Relaxed structures from a DFT study of an O vacancy near the interface of amorphous HfO2 on monolayer MoS2

They can include metastable forms and reference structures, such as a clean host or a free molecule. Learned potentials proposed many of the starting structures, and made any amorphous part.

A periodic cell (H8Hf46Mo16O95S32, charge +1, net moment 1 μB), relaxed in r2SCAN+rVV10:
197
Lattice="12.6898 0 0 0 10.9897 0 0 0 19.6023" pbc="T T T"
S 4.536 1.501 1.544
S 7.716 1.492 1.506
S 6.131 4.226 1.528
S 9.34 4.213 1.532
S 12.506 4.217 1.544
S 1.399 6.981 1.52
S 4.536 7.009 1.548
S 7.724 6.979 1.491
S 10.92 6.961 1.49
S 12.524 9.75 1.497
S 2.983 9.756 1.529
S 6.132 9.761 1.536
S 9.335 9.759 1.502
S 1.387 1.494 1.558
S 10.923 1.502 1.561
S 2.964 4.232 1.568
Mo 9.313 6.063 3.048
Mo 7.719 8.816 3.039
Mo 10.94 8.807 3.026
Mo 2.967 0.582 3.109
Mo 6.135 0.585 3.087
Mo 9.303 0.589 3.07
Mo 12.495 0.555 3.101
Mo 1.39 3.319 3.126
Mo 4.555 3.324 3.104
Mo 7.731 3.326 3.065
Mo 10.907 3.329 3.115
Mo 2.975 6.07 3.099
Mo 6.144 6.075 3.065
Mo 12.502 6.065 3.072
Mo 1.398 8.815 3.068
Mo 4.564 8.835 3.09
S 9.331 9.696 4.55
S 7.718 1.506 4.629
S 6.159 4.252 4.625
S 9.302 4.256 4.636
S 1.394 6.989 4.635
S 4.578 6.995 4.633
S 7.738 6.999 4.595
S 10.891 6.986 4.582
S 2.972 9.725 4.645
S 6.165 9.736 4.638
S 12.504 9.695 4.609
S 1.367 1.472 4.657
S 4.561 1.493 4.66
S 10.868 1.476 4.672
S 2.991 4.249 4.677
S 12.491 4.26 4.659
H 8.942 10.33 6.484
H 11.483 7.474 6.74
H 8.854 3.366 7.131
H 6.313 5.259 7.167
O 2.545 2.079 7.318
O 12.262 7.561 7.312
O 8.977 10.886 7.284
O 6.814 6.06 7.386
O 11.759 10.721 7.36
O 11.952 2.658 7.492
Hf 10.619 1.284 7.558
O 3.66 6.555 7.611
O 1.558 4.773 7.65
O 5.332 3.806 7.845
O 4.305 9.759 7.823
O 8.835 2.804 7.928
O 1.916 9.802 7.953
Hf 3.129 0.5 8.338
O 5.29 1.003 8.277
Hf 3.558 4.675 8.254
O 10.929 5.199 8.286
Hf 1.015 2.863 8.381
Hf 12.679 9.334 8.355
O 7.579 8.78 8.488
Hf 6.59 2.56 8.65
Hf 0.093 5.875 8.565
Hf 3.255 8.169 8.593
Hf 6.006 10.051 8.818
Hf 7.065 6.807 9.13
O 1.326 7.509 9.078
Hf 9.116 9.953 9.183
O 0.974 1.102 9.29
O 10.743 8.801 9.335
O 10.258 0.692 9.507
O 8.996 6.617 9.545
O 5.295 7.942 9.472
O 7.521 0.416 9.552
O 2.882 3.215 9.625
O 7.52 4.396 9.624
Hf 9.614 4.617 9.574
O 0.42 4.258 9.887
O 3.69 5.538 10.135
O 3.121 0.193 10.346
O 0.423 9.722 10.326
O 5.818 2.58 10.489
O 12.204 6.626 10.461
O 10.928 3.287 10.61
O 3.104 8.321 10.742
O 5.611 10.369 10.7
Hf 10.261 7.507 10.976
O 8.708 9.113 11.034
O 8.328 2.334 11.142
O 6.493 6.189 11.096
Hf 1.118 0.547 11.181
Hf 0.895 7.995 11.173
Hf 10.231 1.664 11.304
O 10.261 5.472 11.345
Hf 4.622 6.928 11.3
Hf 6.653 1.012 11.459
Hf 2.946 3.988 11.476
Hf 6.83 4.126 11.617
Hf 12.174 4.747 11.678
Hf 3.949 10.102 11.871
O 1.499 5.381 11.967
O 11.985 0.779 12.141
O 1.794 2.284 12.116
O 11.668 8.327 12.184
O 4.864 4.264 12.266
O 5.227 8.555 12.522
O 2.006 10.23 12.485
O 4.838 0.639 12.794
O 8.265 4.625 13.008
O 9.267 7.377 12.998
O 1.515 7.866 13.032
Hf 8.222 9.224 12.986
O 6.71 2.526 13.146
O 3.708 6.53 13.082
O 7.341 10.982 13.115
O 9.798 1.663 13.291
O 12.279 3.56 13.346
O 9.945 9.856 13.522
O 12.167 6.122 13.586
O 2.809 3.992 13.713
Hf 1.809 6.054 13.987
Hf 11.197 0.361 14.125
O 6.017 5.887 14.126
Hf 11.074 7.905 14.119
Hf 1.314 2.587 14.154
Hf 8.522 2.966 14.284
Hf 8.042 6.218 14.403
Hf 4.958 7.651 14.363
Hf 1.586 9.431 14.398
Hf 5.942 0.881 14.497
Hf 4.681 4.365 14.456
O 7.131 8.245 14.464
O 12.241 9.569 14.586
O 1.694 0.531 14.659
O 3.569 9.13 14.796
O 4.716 2.363 15.144
Hf 11.554 4.749 15.143
O 9.969 6.102 15.126
O 12.43 1.763 15.342
O 0.935 4.56 15.305
O 3.52 5.86 15.418
O 1.414 7.515 15.369
O 10.17 3.243 15.452
O 7.769 4.473 15.489
O 7.522 1.731 15.559
O 5.721 10.277 15.656
O 10.185 0.513 15.789
O 9.874 8.661 15.845
O 2.231 2.579 16.121
O 11.962 6.643 16.252
O 5.205 7.761 16.377
O 7.831 6.859 16.474
O 5.279 4.416 16.554
O 1.627 9.663 16.622
Hf 1.251 0.712 16.722
Hf 7.061 8.825 16.658
Hf 3.88 9.507 16.847
Hf 11.194 2.08 17.038
Hf 4.203 2.432 17.131
O 11.806 4.12 17.127
Hf 10.143 7.076 17.1
O 8.068 10.486 17.115
Hf 0.801 7.737 17.227
O 3.31 0.507 17.308
Hf 1.198 3.98 17.294
Hf 7.199 5.007 17.338
Hf 10.241 10.165 17.343
O 12.06 0.1 17.383
Hf 3.789 6 17.429
Hf 7.723 1.488 17.557
O 1.588 5.933 17.79
O 3.037 7.91 17.782
O 5.775 1.553 17.932
O 11.564 8.432 17.91
O 0.484 2.214 17.995
O 3.22 4.017 18.019
O 7.873 3.379 18.106
O 5.615 9.398 18.143
O 9.739 1.202 18.18
O 9.15 5.624 18.213
O 8.896 8.473 18.22
O 5.646 5.996 18.478
H 5.801 10.201 18.649
H 9.523 4.897 18.729
H 5.778 6.591 19.229
H 8.779 8.307 19.164

A periodic cell (H8Hf46Mo16O95S32, charge +1, net moment 1 μB), relaxed in r2SCAN+rVV10:
197
Lattice="12.6898 0 0 0 10.9897 0 0 0 19.6023" pbc="T T T"
S 1.411 1.43 1.543
S 4.556 1.44 1.546
S 7.723 1.43 1.497
S 10.937 1.434 1.539
S 6.141 4.17 1.526
S 9.349 4.153 1.513
S 12.526 4.156 1.528
S 1.418 6.916 1.519
S 7.732 6.92 1.49
S 10.933 6.899 1.477
S 3.004 9.69 1.528
S 6.147 9.691 1.541
S 9.343 9.689 1.497
S 12.541 9.677 1.482
S 2.985 4.17 1.57
S 4.546 6.946 1.56
Mo 9.328 6 3.036
Mo 10.949 8.744 3.014
Mo 7.737 8.752 3.046
Mo 2.984 0.517 3.104
Mo 6.154 0.521 3.088
Mo 9.313 0.52 3.052
Mo 12.514 0.487 3.077
Mo 1.404 3.254 3.115
Mo 4.573 3.262 3.109
Mo 7.747 3.264 3.057
Mo 10.923 3.268 3.091
Mo 2.986 6.005 3.105
Mo 6.159 6.011 3.068
Mo 12.514 6.001 3.061
Mo 1.413 8.75 3.061
Mo 4.579 8.772 3.098
S 1.377 1.405 4.641
S 7.745 1.442 4.622
S 10.886 1.408 4.635
S 6.182 4.189 4.628
S 9.324 4.19 4.62
S 12.501 4.195 4.643
S 1.397 6.927 4.635
S 4.591 6.929 4.638
S 7.76 6.93 4.596
S 10.903 6.923 4.569
S 9.35 9.642 4.554
S 12.514 9.631 4.59
S 2.981 9.665 4.644
S 6.183 9.673 4.645
S 4.578 1.427 4.661
S 3 4.18 4.677
H 8.761 10.206 6.665
H 11.34 7.326 6.795
H 9.036 3.465 7.133
H 6.238 5.533 7.113
O 2.494 1.967 7.333
O 11.892 10.613 7.309
O 12.03 2.543 7.398
O 12.115 7.434 7.369
O 9.099 10.742 7.394
Hf 10.714 1.139 7.462
O 6.71 6.27 7.51
O 1.575 4.708 7.637
O 3.642 6.549 7.607
O 5.282 3.713 7.793
O 1.79 9.57 7.824
O 8.918 2.938 7.946
O 4.234 9.95 7.897
Hf 2.685 0.307 8.308
Hf 3.574 4.658 8.272
O 10.994 4.952 8.305
Hf 1.004 2.846 8.387
Hf 12.555 9.175 8.413
O 7.6 8.858 8.464
O 6.796 0.813 8.596
Hf 0.071 5.772 8.561
Hf 3.217 8.132 8.594
Hf 6.764 2.828 8.691
Hf 5.987 9.987 8.775
O 1.309 7.407 9.078
O 0.92 1.02 9.275
Hf 7.198 6.883 9.264
O 10.365 0.676 9.38
O 9.159 6.463 9.397
O 10.709 8.804 9.439
Hf 9.129 9.943 9.363
O 5.278 7.998 9.48
O 2.89 3.223 9.618
Hf 9.616 4.434 9.585
O 7.454 4.601 9.599
O 0.488 4.194 9.922
O 3.702 5.547 10.139
O 3.123 0.196 10.255
O 0.478 9.637 10.335
O 12.132 6.514 10.419
O 5.857 2.626 10.467
O 10.994 3.173 10.599
O 3.06 8.31 10.713
O 5.792 10.5 10.661
O 8.357 2.599 10.811
O 8.441 8.512 10.855
Hf 10.181 7.325 11.003
O 8.573 10.978 11.099
Hf 1.072 0.51 11.223
Hf 10.133 1.539 11.239
O 6.47 6.266 11.162
Hf 0.853 7.854 11.178
Hf 4.576 6.978 11.307
O 10.211 5.327 11.411
Hf 6.828 1.1 11.5
Hf 2.896 4.022 11.464
Hf 6.78 4.205 11.612
Hf 12.143 4.652 11.656
Hf 4.012 10.219 11.788
O 1.462 5.486 11.931
O 11.933 0.751 12.097
O 1.738 2.298 12.087
O 11.637 8.25 12.114
O 4.831 4.284 12.293
O 5.191 8.644 12.464
O 2.103 10.321 12.495
Hf 8.18 9.313 12.742
O 4.804 0.737 12.761
O 6.816 2.519 13.044
O 8.185 4.699 13.023
O 9.258 7.419 13.006
O 1.507 7.936 13.02
O 3.714 6.58 13.123
O 9.707 1.727 13.212
O 7.188 10.953 13.248
O 12.279 3.587 13.371
O 9.91 9.881 13.391
O 12.169 6.174 13.645
O 2.729 4.064 13.673
Hf 1.743 6.111 13.996
Hf 11.107 0.409 14.089
Hf 11.033 7.977 14.062
Hf 1.295 2.618 14.158
O 5.984 5.975 14.177
Hf 8.503 3.053 14.3
Hf 4.99 7.781 14.332
Hf 8.022 6.318 14.397
O 7.141 8.341 14.37
Hf 1.568 9.492 14.386
Hf 5.886 0.923 14.493
Hf 4.595 4.5 14.467
O 12.212 9.661 14.48
O 1.713 0.577 14.661
O 3.52 9.132 14.824
O 4.695 2.488 15.098
O 9.966 6.186 15.128
Hf 11.534 4.81 15.18
O 12.408 1.764 15.316
O 0.904 4.598 15.329
O 10.166 3.279 15.427
O 1.289 7.575 15.363
O 7.464 1.825 15.541
O 7.771 4.56 15.501
O 3.397 5.88 15.463
O 5.641 10.324 15.642
O 10.129 0.56 15.758
O 9.916 8.733 15.818
O 2.209 2.626 16.113
O 5.202 7.825 16.35
O 11.948 6.571 16.416
O 7.817 6.957 16.453
O 5.243 4.507 16.558
Hf 7.034 8.908 16.612
O 1.59 9.701 16.621
Hf 1.232 0.744 16.713
Hf 3.849 9.543 16.849
Hf 11.183 2.104 17.021
Hf 4.178 2.485 17.095
O 11.783 4.105 17.146
Hf 10.127 7.144 17.098
O 8.03 10.562 17.082
O 3.29 0.553 17.29
Hf 1.173 4.013 17.308
Hf 7.17 5.091 17.332
Hf 0.772 7.762 17.252
Hf 10.21 10.215 17.322
O 12.022 0.14 17.362
Hf 3.754 6.022 17.45
Hf 7.695 1.567 17.532
O 1.58 5.958 17.832
O 3.011 7.943 17.778
O 5.746 1.594 17.894
O 11.545 8.503 17.907
O 0.483 2.228 17.994
O 3.203 4.033 18.033
O 7.808 3.453 18.112
O 5.603 9.46 18.127
O 9.707 1.269 18.157
O 9.123 5.688 18.2
O 8.876 8.555 18.197
O 5.628 6.076 18.48
H 5.785 10.286 18.6
H 9.496 4.955 18.707
H 8.767 8.441 19.149
H 5.766 6.708 19.197

A periodic cell (H8Hf46Mo16O95S32, charge +2), relaxed in r2SCAN+rVV10:
197
Lattice="12.6898 0 0 0 10.9897 0 0 0 19.6023" pbc="T T T"
S 1.399 1.408 1.538
S 4.547 1.415 1.542
S 7.717 1.409 1.497
S 10.924 1.415 1.53
S 9.337 4.136 1.509
S 12.514 4.14 1.523
S 6.13 4.151 1.52
S 1.407 6.896 1.518
S 7.72 6.902 1.49
S 10.921 6.885 1.476
S 2.993 9.665 1.527
S 6.138 9.664 1.541
S 9.33 9.672 1.499
S 12.525 9.658 1.485
S 2.974 4.15 1.566
S 4.536 6.921 1.558
Mo 9.318 5.986 3.036
Mo 10.928 8.727 3.022
Mo 2.974 0.494 3.104
Mo 6.146 0.5 3.088
Mo 9.312 0.499 3.055
Mo 12.499 0.476 3.079
Mo 1.39 3.233 3.112
Mo 4.566 3.239 3.106
Mo 7.735 3.242 3.056
Mo 10.917 3.245 3.087
Mo 2.975 5.986 3.107
Mo 6.15 5.991 3.069
Mo 12.502 5.983 3.063
Mo 1.402 8.729 3.064
Mo 4.566 8.745 3.101
Mo 7.736 8.732 3.053
S 1.367 1.386 4.646
S 7.737 1.421 4.625
S 10.88 1.393 4.635
S 6.17 4.166 4.63
S 9.315 4.171 4.619
S 12.489 4.175 4.645
S 1.384 6.906 4.641
S 4.58 6.904 4.646
S 7.749 6.908 4.604
S 10.891 6.903 4.578
S 2.97 9.643 4.649
S 9.338 9.628 4.572
S 12.5 9.616 4.596
S 6.172 9.651 4.649
S 4.567 1.406 4.663
S 2.987 4.156 4.676
H 8.671 10.272 6.714
H 11.236 7.322 6.925
H 9.059 3.458 7.154
H 6.228 5.515 7.191
O 2.49 1.961 7.312
O 11.884 10.601 7.295
O 12.041 2.541 7.37
O 12.085 7.433 7.376
O 9.095 10.775 7.417
Hf 10.727 1.137 7.507
O 6.726 6.281 7.499
O 1.573 4.715 7.624
O 3.636 6.562 7.589
O 5.285 3.753 7.777
O 1.788 9.577 7.815
O 4.229 9.943 7.884
O 8.926 2.923 7.959
Hf 2.687 0.31 8.305
Hf 3.569 4.676 8.275
O 10.99 4.951 8.299
Hf 1.009 2.849 8.378
Hf 12.559 9.175 8.42
O 6.725 0.836 8.495
O 7.606 8.874 8.461
Hf 0.068 5.771 8.565
Hf 3.217 8.138 8.594
Hf 6.748 2.836 8.68
Hf 5.983 10 8.763
O 1.302 7.416 9.065
O 0.92 1.024 9.268
Hf 7.205 6.894 9.267
O 10.404 0.652 9.408
O 9.164 6.468 9.4
O 10.716 8.794 9.443
Hf 9.139 9.933 9.38
O 5.279 8.002 9.476
O 2.89 3.228 9.604
Hf 9.615 4.436 9.591
O 7.457 4.608 9.593
O 0.487 4.193 9.912
O 3.7 5.557 10.134
O 3.127 0.202 10.249
O 0.482 9.642 10.336
O 12.137 6.511 10.423
O 5.864 2.625 10.46
O 10.998 3.17 10.595
O 5.804 10.526 10.646
O 3.059 8.313 10.709
O 8.361 2.604 10.822
O 8.446 8.514 10.858
Hf 10.187 7.32 11.012
O 8.571 10.988 11.094
Hf 1.076 0.515 11.222
O 6.474 6.273 11.159
Hf 0.856 7.856 11.177
Hf 10.138 1.544 11.253
Hf 4.579 6.984 11.305
O 10.216 5.322 11.414
Hf 6.832 1.112 11.519
Hf 2.902 4.021 11.46
Hf 6.786 4.214 11.608
Hf 12.15 4.649 11.655
Hf 4.021 10.229 11.78
O 1.469 5.483 11.926
O 11.943 0.758 12.108
O 1.742 2.304 12.082
O 11.643 8.254 12.115
O 4.835 4.295 12.285
O 5.199 8.653 12.456
O 2.115 10.331 12.492
Hf 8.188 9.32 12.747
O 4.818 0.743 12.757
O 8.187 4.707 13.023
O 9.264 7.425 13.009
O 1.511 7.941 13.016
O 6.813 2.533 13.053
O 3.72 6.59 13.125
O 9.712 1.73 13.221
O 7.199 10.961 13.257
O 12.283 3.587 13.372
O 9.919 9.887 13.391
O 12.176 6.174 13.637
O 2.739 4.065 13.669
Hf 1.751 6.114 13.992
Hf 11.117 0.41 14.095
Hf 11.044 7.979 14.063
Hf 1.303 2.621 14.157
O 5.988 5.981 14.181
Hf 8.51 3.062 14.298
Hf 4.997 7.791 14.327
Hf 8.026 6.324 14.397
O 7.147 8.349 14.37
Hf 1.578 9.498 14.381
Hf 5.89 0.93 14.497
Hf 4.603 4.501 14.464
O 12.22 9.662 14.488
O 1.72 0.583 14.661
O 3.53 9.143 14.821
O 4.702 2.495 15.105
O 9.969 6.187 15.127
Hf 11.541 4.813 15.173
O 12.417 1.769 15.323
O 0.91 4.601 15.324
O 10.171 3.284 15.432
O 1.311 7.579 15.359
O 7.471 1.833 15.539
O 7.778 4.565 15.504
O 3.401 5.872 15.464
O 5.65 10.332 15.646
O 10.136 0.567 15.765
O 9.916 8.742 15.821
O 2.219 2.631 16.116
O 5.208 7.834 16.349
O 11.955 6.59 16.392
O 7.82 6.965 16.454
O 5.249 4.51 16.571
Hf 7.042 8.921 16.601
O 1.599 9.706 16.62
Hf 1.239 0.75 16.715
Hf 3.854 9.546 16.846
Hf 11.191 2.113 17.022
Hf 4.185 2.489 17.099
O 11.79 4.119 17.147
Hf 10.133 7.147 17.089
O 8.038 10.57 17.099
Hf 0.779 7.768 17.241
O 3.297 0.558 17.299
Hf 1.181 4.019 17.302
Hf 7.17 5.099 17.328
Hf 10.218 10.22 17.321
O 12.029 0.146 17.374
Hf 3.758 6.025 17.444
Hf 7.706 1.58 17.523
O 1.582 5.964 17.834
O 3.022 7.948 17.786
O 5.757 1.593 17.904
O 11.553 8.501 17.913
O 0.491 2.238 18
O 3.208 4.038 18.043
O 7.802 3.465 18.129
O 5.612 9.477 18.13
O 9.713 1.286 18.167
O 9.132 5.696 18.206
O 8.886 8.556 18.2
O 5.634 6.106 18.486
H 5.793 10.338 18.537
H 9.514 4.93 18.653
H 5.791 6.855 19.074
H 8.775 8.409 19.146

A periodic cell (H8Hf46Mo16O95S32, charge +2), relaxed in r2SCAN+rVV10:
197
Lattice="12.6898 0 0 0 10.9897 0 0 0 19.6023" pbc="T T T"
S 4.538 1.457 1.543
S 7.723 1.45 1.506
S 6.134 4.185 1.525
S 9.339 4.177 1.528
S 12.51 4.182 1.541
S 1.4 6.942 1.525
S 7.726 6.941 1.493
S 10.923 6.927 1.493
S 4.541 6.962 1.545
S 2.983 9.71 1.531
S 6.137 9.712 1.538
S 9.337 9.72 1.504
S 12.521 9.709 1.506
S 1.39 1.451 1.555
S 10.924 1.463 1.553
S 2.967 4.191 1.567
Mo 7.732 8.777 3.048
Mo 10.93 8.77 3.038
Mo 2.97 0.536 3.113
Mo 6.141 0.543 3.087
Mo 9.312 0.546 3.072
Mo 12.495 0.526 3.104
Mo 1.39 3.276 3.125
Mo 4.562 3.281 3.106
Mo 7.733 3.282 3.068
Mo 10.915 3.289 3.11
Mo 2.978 6.031 3.103
Mo 6.149 6.032 3.068
Mo 9.318 6.03 3.051
Mo 12.503 6.026 3.079
Mo 1.4 8.774 3.077
Mo 4.565 8.787 3.093
S 7.723 1.459 4.629
S 6.162 4.208 4.634
S 9.308 4.217 4.634
S 1.394 6.947 4.647
S 10.893 6.946 4.596
S 4.583 6.95 4.639
S 7.74 6.957 4.605
S 6.167 9.693 4.643
S 9.332 9.663 4.568
S 12.5 9.664 4.621
S 1.37 1.432 4.664
S 4.564 1.449 4.665
S 10.875 1.445 4.669
S 2.992 4.205 4.68
S 12.493 4.218 4.663
S 2.975 9.682 4.655
H 8.975 10.252 6.562
H 11.395 7.476 6.874
H 8.705 3.316 7.001
O 2.486 2.072 7.285
H 6.353 5.216 7.331
O 12.23 7.593 7.348
O 8.987 10.868 7.312
O 6.93 5.997 7.445
O 11.732 10.779 7.396
O 11.914 2.689 7.529
O 3.658 6.601 7.545
Hf 10.561 1.335 7.596
O 8.682 2.654 7.713
O 1.548 4.796 7.652
O 4.283 9.792 7.83
O 5.364 3.874 7.897
O 1.902 9.834 7.946
Hf 3.553 4.728 8.229
O 5.241 1.049 8.299
O 10.964 5.262 8.283
Hf 3.081 0.531 8.367
Hf 0.999 2.892 8.385
Hf 12.671 9.38 8.362
O 7.569 8.896 8.477
Hf 0.121 5.918 8.612
Hf 3.264 8.175 8.605
Hf 6.603 2.564 8.669
Hf 5.969 10.13 8.813
Hf 7.081 6.974 9.086
O 1.336 7.564 9.076
O 1.024 1.133 9.315
Hf 9.106 10.038 9.252
O 10.719 8.88 9.367
O 5.278 7.956 9.451
O 7.475 0.537 9.574
O 10.191 0.797 9.554
O 2.909 3.219 9.582
Hf 9.67 4.761 9.633
O 8.986 6.704 9.585
O 7.725 4.131 9.722
O 0.409 4.269 9.919
O 3.547 5.626 10.059
O 0.412 9.762 10.323
O 3.142 0.156 10.38
O 12.253 6.683 10.501
O 5.835 2.601 10.555
O 10.839 3.344 10.71
O 5.626 10.323 10.714
O 3.123 8.297 10.776
O 6.552 6.158 10.938
Hf 10.286 7.608 11.025
O 8.692 9.214 11.093
Hf 1.149 0.549 11.205
Hf 0.934 8.06 11.194
Hf 4.649 6.817 11.305
Hf 10.233 1.687 11.419
Hf 2.928 3.986 11.436
O 10.3 5.586 11.374
Hf 6.573 0.992 11.49
O 8.254 2.229 11.617
Hf 6.84 4.164 11.632
Hf 12.184 4.785 11.741
Hf 3.965 10.01 11.893
O 1.514 5.32 12.037
O 11.996 0.771 12.142
O 1.815 2.282 12.119
O 4.827 4.541 12.067
O 11.685 8.389 12.221
O 5.286 8.482 12.506
O 2 10.162 12.479
O 4.865 0.591 12.811
O 8.333 4.643 12.98
O 9.27 7.436 13.019
O 3.666 6.624 13.064
O 1.447 7.824 13.075
Hf 8.243 9.296 13.068
O 7.363 0.099 13.189
O 9.954 1.692 13.417
O 6.393 2.88 13.391
O 12.304 3.537 13.361
O 12.123 6.091 13.559
O 9.979 9.9 13.57
O 2.973 3.898 13.711
O 6.058 5.862 14.031
Hf 1.907 6.035 14.016
Hf 11.305 0.345 14.176
Hf 1.367 2.595 14.169
Hf 8.523 2.944 14.216
Hf 11.104 7.884 14.154
Hf 4.887 4.164 14.399
Hf 8.068 6.221 14.389
Hf 4.958 7.584 14.369
Hf 1.614 9.395 14.415
O 7.143 8.265 14.504
O 1.645 0.516 14.649
Hf 5.917 0.828 14.569
O 12.273 9.518 14.665
O 3.615 9.146 14.772
Hf 11.564 4.721 15.121
O 9.98 6.084 15.132
O 4.644 2.218 15.231
O 0.984 4.538 15.279
O 12.45 1.804 15.383
O 7.787 4.46 15.448
O 3.63 5.852 15.371
O 1.521 7.484 15.399
O 7.528 1.711 15.527
O 10.131 3.265 15.47
O 5.716 10.263 15.732
O 10.231 0.505 15.814
O 9.874 8.643 15.86
O 2.237 2.547 16.157
O 11.984 6.697 16.171
O 5.213 7.732 16.393
O 5.331 4.317 16.512
O 7.838 6.826 16.474
O 1.659 9.651 16.627
Hf 1.259 0.706 16.745
Hf 7.079 8.786 16.68
Hf 3.897 9.491 16.86
Hf 11.194 2.088 17.046
O 11.823 4.145 17.113
Hf 10.163 7.052 17.091
O 8.093 10.457 17.103
Hf 4.214 2.401 17.19
Hf 0.82 7.731 17.22
Hf 1.215 3.971 17.291
Hf 7.228 4.959 17.3
Hf 10.264 10.148 17.349
O 12.086 0.089 17.411
O 3.31 0.483 17.371
Hf 3.813 6.005 17.374
Hf 7.752 1.464 17.521
O 1.589 5.928 17.771
O 3.062 7.894 17.806
O 11.576 8.395 17.93
O 5.817 1.524 17.966
O 0.477 2.226 18.022
O 3.242 4.032 18.011
O 7.932 3.349 18.088
O 9.751 1.17 18.199
O 9.167 5.608 18.22
O 8.897 8.441 18.224
O 5.63 9.376 18.175
O 5.661 5.934 18.448
H 5.82 10.225 18.6
H 9.55 4.845 18.67
H 5.814 6.595 19.137
H 8.778 8.22 19.155
